Relaxed point defects in Mg2Zr5O12 (P-1)

Each is one defect in a periodic cell, named by the atoms that it adds and removes. Nearby atoms may have rearranged, and its site needn't be the most stable one. Unless it was free, the lattice is the bulk crystal's, which may come from another functional.

Mg in place of one Zr atom (Mg25O144Zr59, charge -2), relaxed in r2SCAN:
228
Lattice="7.9749 -12.1952 0.0182 8.1127 2.3789 -12.0133 2.1248 9.8125 11.9995" pbc="T T T"
O 15.332 -8.824 -11.464
O 10.484 -1.242 -11.54
O 12.364 -4.605 -10.906
O 14.865 -6.624 -10.025
Zr 9.558 -1.794 -9.855
O 8.819 2.248 -9.722
O 11.899 -2.252 -9.39
Zr 11.671 -4.263 -9.01
O 11.373 -6.334 -8.569
O 10.446 -0.246 -8.585
O 13.621 -4.797 -8.519
O 6.588 1.302 -8.525
Zr 12.819 -0.759 -8.174
Zr 13.779 -6.872 -8.15
O 8.51 -1.975 -7.914
O 7.52 4.105 -7.95
O 10.802 -4.188 -7.059
Mg 8.701 -3.853 -7.056
Mg 14.741 -3.862 -7.06
O 9.824 1.889 -7.089
Mg 7.723 2.247 -7.071
O 12.636 -7.59 -6.582
Zr 10.662 -6.619 -6.584
O 11.707 -1.462 -6.57
Zr 9.698 -0.53 -6.611
Zr 8.754 5.617 -6.563
O 14.796 -5.974 -6.458
O 7.795 0.139 -6.478
O 7.345 -3.863 -5.498
O 13.435 -3.886 -5.473
O 6.391 2.224 -5.519
O 12.461 2.222 -5.523
O 8.55 3.826 -5.453
Zr 12.481 -9.311 -5.372
O 10.452 -8.372 -5.415
Zr 11.543 -3.197 -5.354
O 9.517 -2.286 -5.426
O 15.575 -2.293 -5.436
Zr 10.557 2.894 -5.41
O 9.488 6.628 -4.967
O 11.391 -5.631 -4.899
Mg 12.53 0.121 -4.917
Mg 6.465 0.17 -4.896
O 10.429 0.443 -4.92
O 4.358 0.47 -4.918
Mg 13.526 -5.933 -4.818
O 13.65 -7.842 -4.067
O 12.698 -1.755 -4.069
O 6.643 -1.729 -4.073
O 11.748 4.353 -4.098
Zr 9.335 -9.065 -3.814
Zr 8.393 -2.952 -3.817
Zr 14.528 -3.025 -3.773
Zr 7.468 3.205 -3.786
O 8.542 -5.02 -3.452
O 13.655 1.073 -3.475
O 9.845 2.606 -3.451
O 11.703 -9.58 -3.405
O 14.621 -5.014 -3.357
O 10.781 -3.482 -3.391
O 16.801 -3.477 -3.405
O 7.597 1.102 -3.441
Zr 10.497 -5.557 -2.951
Zr 3.464 0.543 -2.971
Zr 15.599 0.541 -2.959
Zr 9.542 0.552 -2.969
Mg 8.612 6.662 -2.947
O 10.239 -7.569 -2.6
O 3.251 -1.469 -2.612
O 9.301 -1.46 -2.615
O 15.383 -1.463 -2.579
O 8.407 4.59 -2.608
O 6.313 -5.965 -2.278
O 12.38 -5.995 -2.287
O 5.36 0.134 -2.284
O 11.434 0.129 -2.273
O 10.489 6.243 -2.346
Zr 5.585 -1.918 -2.152
Zr 4.613 4.154 -2.159
Zr 10.611 4.238 -2.201
Zr 9.706 10.227 -2.191
Zr 11.693 -1.926 -2.148
O 8.223 -9.299 -1.957
O 7.286 -3.186 -1.962
O 6.283 2.891 -1.989
O 12.394 2.918 -1.976
O 13.386 -3.161 -1.934
O 9.782 -5.21 -1.068
Zr 13.923 -5.045 -1.129
O 2.751 0.889 -1.089
O 8.842 0.896 -1.076
O 14.889 0.919 -1.084
Zr 6.81 1.123 -1.066
Zr 12.855 1.128 -1.054
Zr 11.862 7.173 -1.107
Zr 8.691 -11.114 -1.037
Zr 7.752 -4.998 -1.05
O 7.879 6.83 -1.043
Mg 2.579 -1.866 -0.554
Mg 8.668 -1.845 -0.551
Mg 13.762 4.254 -0.562
Mg 7.755 4.389 -0.588
Mg 9.604 -7.961 -0.531
O 7.756 -7.097 -0.51
O 4.647 -2.478 -0.46
O 10.713 -2.469 -0.463
Mg 14.718 -1.879 -0.54
O 6.811 -0.988 -0.519
O 12.881 -0.984 -0.499
O 3.663 3.614 -0.466
O 5.829 5.064 -0.524
O 11.918 5.108 -0.524
O 8.82 9.69 -0.461
O 9.781 3.639 -0.449
O 9.383 -9.73 0.488
O 6.269 -5.094 0.527
O 12.348 -5.11 0.549
Mg 4.402 -4.256 0.548
O 8.443 -3.618 0.474
O 14.531 -3.646 0.465
O 5.325 1.005 0.521
O 11.392 1.007 0.542
O 7.487 2.507 0.453
O 13.554 2.49 0.482
O 10.446 7.093 0.53
Mg 8.574 7.889 0.501
Mg 10.509 -4.241 0.564
Mg 3.465 1.851 0.557
Mg 9.541 1.882 0.556
Mg 15.609 1.857 0.565
Zr 4.386 5.012 1.044
Zr 9.505 11.081 1.044
Zr 6.28 -7.193 1.077
O 10.319 -7 1.11
Zr 5.339 -1.091 1.061
Zr 11.407 -1.099 1.068
O 3.307 -0.892 1.089
O 9.375 -0.898 1.105
O 15.444 -0.902 1.094
Zr 10.475 4.995 1.058
O 8.449 5.179 1.144
O 5.813 -2.895 1.986
O 11.872 -2.908 1.984
O 4.845 3.194 1.979
O 10.932 3.198 2.003
O 10 9.298 1.99
Zr 13.572 -4.188 2.137
Zr 6.557 1.947 2.148
Zr 8.456 -10.269 2.196
Zr 7.507 -4.167 2.169
Zr 12.627 1.924 2.177
O 7.727 -6.221 2.285
O 6.777 -0.114 2.288
O 12.84 -0.135 2.309
O 5.829 5.955 2.297
O 11.898 5.962 2.309
O 9.843 -4.628 2.629
O 2.82 1.468 2.618
O 8.898 1.475 2.621
O 14.956 1.464 2.617
O 7.96 7.56 2.614
Zr 9.615 -6.647 2.992
Zr 14.744 -0.555 2.979
Zr 2.599 -0.548 2.973
Zr 8.668 -0.54 2.987
Zr 7.726 5.556 2.997
O 8.369 -2.618 3.433
O 1.357 3.479 3.434
O 7.424 3.478 3.435
O 6.481 9.569 3.398
O 4.55 -1.068 3.477
O 10.61 -1.082 3.5
O 3.585 5.028 3.489
O 9.663 5.02 3.536
Zr 3.746 2.961 3.838
Zr 8.88 9.048 3.824
Zr 10.773 -3.155 3.86
Zr 9.826 2.958 3.853
O 6.448 -4.366 4.086
O 5.501 1.745 4.082
O 11.575 1.737 4.096
O 4.557 7.843 4.076
O 8.701 -6.561 4.921
O 7.782 -0.451 4.929
O 13.855 -0.493 4.934
Mg 5.688 -0.139 4.926
Mg 11.758 -0.147 4.937
O 6.818 5.625 4.942
Mg 4.728 5.961 4.922
O 9.653 -3.841 5.448
Zr 7.655 -2.939 5.415
O 2.625 2.245 5.421
O 8.701 2.269 5.449
Zr 6.684 3.196 5.406
O 7.752 8.356 5.421
Zr 5.753 9.299 5.377
O 5.753 -2.237 5.519
O 11.822 -2.238 5.539
O 4.779 3.858 5.532
O 10.881 3.855 5.545
O 10.411 -0.155 6.502
O 3.408 5.973 6.483
Zr 8.507 0.516 6.625
O 6.506 1.448 6.587
Zr 7.566 6.62 6.618
O 5.571 7.563 6.583
Zr 9.441 -5.661 6.67
Mg 10.467 -2.262 7.096
O 8.367 -1.915 7.094
Mg 3.425 3.88 7.139
Mg 9.529 3.856 7.1
O 7.433 4.185 7.088
O 10.648 -4.134 7.944
O 9.707 1.971 7.937
Zr 5.36 0.764 8.192
Zr 4.423 6.872 8.168
O 11.611 -1.322 8.541
O 4.613 4.817 8.516
O 7.789 0.233 8.602
O 6.857 6.337 8.594
Zr 6.54 4.267 9.04
O 6.324 2.249 9.387
O 9.382 -2.269 9.729
Zr 8.653 1.788 9.854
O 3.339 6.644 10.03
O 5.807 4.596 10.908
O 7.711 1.247 11.55
O 2.858 8.816 11.494

One interstitial O atom (Mg24O145Zr60, charge -2), relaxed in r2SCAN:
229
Lattice="7.9749 -12.1952 0.0182 8.1127 2.3789 -12.0133 2.1248 9.8125 11.9995" pbc="T T T"
O 15.333 -8.839 -11.455
O 10.472 -1.177 -11.55
O 12.342 -4.599 -10.931
O 14.737 -6.664 -10.081
Zr 9.588 -1.744 -9.836
O 8.828 2.29 -9.611
O 11.857 -2.233 -9.421
Zr 11.651 -4.255 -9.043
O 11.391 -6.33 -8.597
O 13.613 -4.752 -8.585
O 10.473 -0.156 -8.559
O 6.57 1.285 -8.495
Zr 13.721 -6.846 -8.19
Zr 12.789 -0.767 -8.195
O 15.429 -8.056 -7.917
O 8.525 -1.969 -7.941
O 10.785 -4.263 -7.08
Mg 14.692 -3.822 -7.077
Mg 7.692 2.253 -7.1
Mg 8.687 -3.832 -7.027
O 9.667 1.79 -6.932
Zr 8.628 5.723 -6.653
O 12.607 -7.576 -6.584
Zr 10.636 -6.614 -6.617
O 11.66 -1.56 -6.641
Zr 9.674 -0.52 -6.602
O 14.674 -5.896 -6.491
O 7.722 0.037 -6.441
Zr 10.638 3.184 -5.618
O 7.307 -3.897 -5.491
O 13.395 -3.856 -5.477
O 9.462 -2.399 -5.48
O 6.41 2.238 -5.508
O 8.566 3.941 -5.474
Zr 12.469 -9.28 -5.365
O 10.439 -8.378 -5.417
Zr 11.483 -3.214 -5.392
O 15.539 -2.238 -5.401
O 12.356 2.11 -5.207
Mg 13.445 -5.941 -4.866
O 11.362 -5.65 -4.901
Mg 6.443 0.142 -4.869
O 4.364 0.451 -4.928
O 9.299 6.748 -4.913
O 10.417 0.141 -4.846
Mg 12.488 0.133 -4.797
O 13.662 -7.832 -4.071
O 6.617 -1.751 -4.079
O 12.685 -1.755 -4.061
O 11.755 4.429 -4.128
Zr 7.5 3.144 -3.866
Zr 9.289 -9.054 -3.835
Zr 8.38 -2.959 -3.819
Zr 14.429 -2.949 -3.794
O 7.593 1.076 -3.456
O 9.803 2.626 -3.519
O 11.749 -9.579 -3.393
O 8.535 -5.032 -3.45
O 14.573 -5.016 -3.412
O 10.762 -3.494 -3.401
O 16.79 -3.433 -3.352
O 13.655 1.021 -3.315
Zr 10.48 -5.574 -2.952
Zr 3.454 0.544 -2.994
Zr 9.562 0.57 -3.013
Zr 8.562 6.675 -2.957
Zr 15.61 0.541 -2.919
O 10.22 -7.588 -2.594
O 3.212 -1.461 -2.626
O 9.294 -1.481 -2.606
O 15.342 -1.459 -2.563
O 8.375 4.645 -2.625
O 6.293 -5.963 -2.3
O 12.369 -6.003 -2.259
O 5.357 0.134 -2.314
O 11.417 0.124 -2.253
O 10.466 6.248 -2.313
Zr 11.619 -1.934 -2.152
Zr 10.669 4.178 -2.228
Zr 5.572 -1.92 -2.139
Zr 4.663 4.143 -2.139
Zr 9.737 10.259 -2.135
O 8.147 -9.33 -2.025
O 7.243 -3.21 -1.974
O 13.311 -3.204 -1.95
O 6.369 2.919 -2.002
O 12.356 2.909 -1.979
O 9.777 -5.232 -1.072
Zr 7.736 -5.011 -1.066
O 2.736 0.872 -1.105
O 8.85 0.856 -1.091
Zr 6.828 1.082 -1.09
Zr 12.895 1.087 -1.066
O 7.855 6.986 -1.06
Zr 11.905 7.225 -1.065
Zr 8.681 -11.085 -1.045
Zr 13.798 -5.008 -1.03
O 14.935 0.879 -1.021
Mg 8.657 -1.838 -0.551
Mg 7.728 4.265 -0.572
Mg 13.758 4.253 -0.566
O 11.925 5.131 -0.554
Mg 9.617 -7.911 -0.545
O 7.744 -7.109 -0.541
O 10.716 -2.499 -0.451
Mg 14.737 -1.84 -0.513
Mg 2.604 -1.742 -0.47
O 6.806 -1.003 -0.547
O 12.882 -0.997 -0.507
O 9.79 3.637 -0.497
O 5.86 5.085 -0.499
O 4.588 -2.385 -0.436
O 3.701 3.599 -0.443
O 8.812 9.725 -0.437
O 9.296 -9.676 0.395
O 7.555 2.494 0.406
O 6.258 -5.108 0.482
O 8.438 -3.629 0.456
O 14.487 -3.615 0.485
O 5.362 1.025 0.5
O 11.406 0.992 0.54
Mg 3.446 1.803 0.534
Mg 9.576 1.861 0.514
O 13.544 2.486 0.458
O 10.45 7.125 0.515
O 12.344 -5.128 0.562
Mg 10.485 -4.271 0.577
Mg 4.431 -4.193 0.55
Mg 15.62 1.891 0.589
Mg 8.584 7.96 0.563
Zr 10.481 5.019 1.03
Zr 6.262 -7.188 1.068
O 10.33 -6.971 1.095
Zr 5.302 -1.071 1.126
Zr 11.408 -1.114 1.069
O 9.389 -0.927 1.11
O 15.467 -0.921 1.142
Zr 4.376 4.957 1.116
O 8.448 5.214 1.081
Zr 9.534 11.11 1.11
O 3.297 -0.722 1.176
O 5.785 -2.97 1.918
O 11.862 -2.92 1.993
O 4.95 3.174 2.018
O 10.934 3.217 1.976
O 9.998 9.301 2
Zr 7.497 -4.169 2.149
Zr 6.665 1.935 2.11
Zr 8.433 -10.239 2.155
O 7.722 -6.209 2.244
Zr 13.557 -4.181 2.181
O 6.841 -0.123 2.213
Zr 12.629 1.906 2.161
O 12.832 -0.157 2.311
O 5.826 5.961 2.329
O 11.904 5.997 2.257
O 2.675 1.668 2.467
O 9.833 -4.629 2.632
O 14.901 1.449 2.622
O 8.934 1.46 2.592
O 7.95 7.584 2.586
Zr 9.617 -6.666 2.987
Zr 14.725 -0.562 3.003
Zr 8.677 -0.549 2.99
Zr 7.757 5.575 2.968
Zr 2.663 -0.384 3.162
O 4.664 -1.149 3.328
O 9.011 -8.619 3.37
O 8.355 -2.619 3.414
O 7.588 3.509 3.385
O 3.55 4.921 3.441
O 6.438 9.565 3.416
O 10.615 -1.09 3.504
O 9.705 5.075 3.488
Zr 9.818 2.991 3.811
Zr 8.881 9.037 3.847
Zr 10.746 -3.158 3.856
Zr 3.899 2.74 3.87
O 5.795 1.788 4.035
O 6.437 -4.33 4.095
O 11.587 1.75 4.077
O 4.52 7.809 4.078
O 3.634 0.771 4.617
O 8.671 -6.518 4.924
O 7.747 -0.524 4.926
Mg 11.75 -0.139 4.939
O 6.846 5.575 4.921
Mg 4.704 5.887 4.856
O 13.85 -0.484 4.955
Mg 5.507 -0.084 4.968
Zr 7.594 -2.857 5.396
O 8.704 2.217 5.413
Zr 6.775 3.215 5.361
O 7.704 8.287 5.384
Zr 5.732 9.275 5.391
O 9.603 -3.792 5.459
O 11.81 -2.251 5.539
O 2.52 2.749 5.51
O 4.864 3.824 5.49
O 10.844 3.847 5.527
O 5.662 -2.219 5.555
O 3.357 5.948 6.444
O 10.376 -0.161 6.482
Zr 8.457 0.488 6.608
O 6.448 1.401 6.554
Zr 7.547 6.597 6.618
O 5.541 7.537 6.572
Zr 9.409 -5.574 6.657
Mg 3.431 3.923 7.005
Mg 10.444 -2.252 7.082
O 8.332 -1.891 7.114
Mg 9.523 3.855 7.113
O 7.436 4.161 7.102
O 10.623 -4.135 7.929
O 9.669 1.966 7.914
Zr 5.374 0.725 8.219
Zr 4.411 6.87 8.159
O 11.616 -1.304 8.505
O 4.576 4.815 8.5
O 7.703 0.246 8.592
O 6.812 6.339 8.592
Zr 6.513 4.265 9.026
O 6.279 2.269 9.416
O 9.402 -2.27 9.722
Zr 8.621 1.796 9.842
O 3.297 6.624 10.012
O 5.825 4.667 10.908
O 7.684 1.257 11.526
O 2.859 8.826 11.519
